Relaxed crystal structures

GdSn (Cmcm), relaxed in r2SCAN:
{"group": "Cmcm", "cell": {"a": 4.575, "b": 11.448, "c": 4.316}, "sites": [["Gd", "4c", 0, 0.1347, 0.25], ["Sn", "4c", 0, 0.4088, 0.25]]}
